Relaxed structures from a DFT study of the gas-phase insertion WO2Cl2 + SiF2 → WO2(SiClF2)Cl

They can include metastable forms and fragments. Learned potentials proposed many of the starting structures.

A free molecule (2 Cl, 2 F, 2 O, 1 Si and 1 W atoms, singlet), relaxed in ωB97X-D3(BJ):
8
pbc="F F F"
W 0.778 0.886 -0.609
Cl 1.725 -0.089 -2.41
F -1.413 -0.072 1.919
Si -0.816 -0.698 0.595
F -2.034 -1.101 -0.338
Cl 0.214 -2.382 1.056
O 1.792 1.257 0.692
O -0.245 2.2 -0.905

The reactants' complex (2 Cl, 2 F, 2 O, 1 Si and 1 W atoms, singlet), relaxed in ωB97X-D3(BJ):
8
pbc="F F F"
W 0.701 -0.047 -0.678
Cl 1.882 1.842 -0.409
Cl 1.3 -1.874 0.47
O 1.143 -0.478 -2.233
O -1.03 0.213 -0.812
F -2.102 -0.899 1.287
Si -1.792 0.657 0.959
F -0.102 0.586 1.417
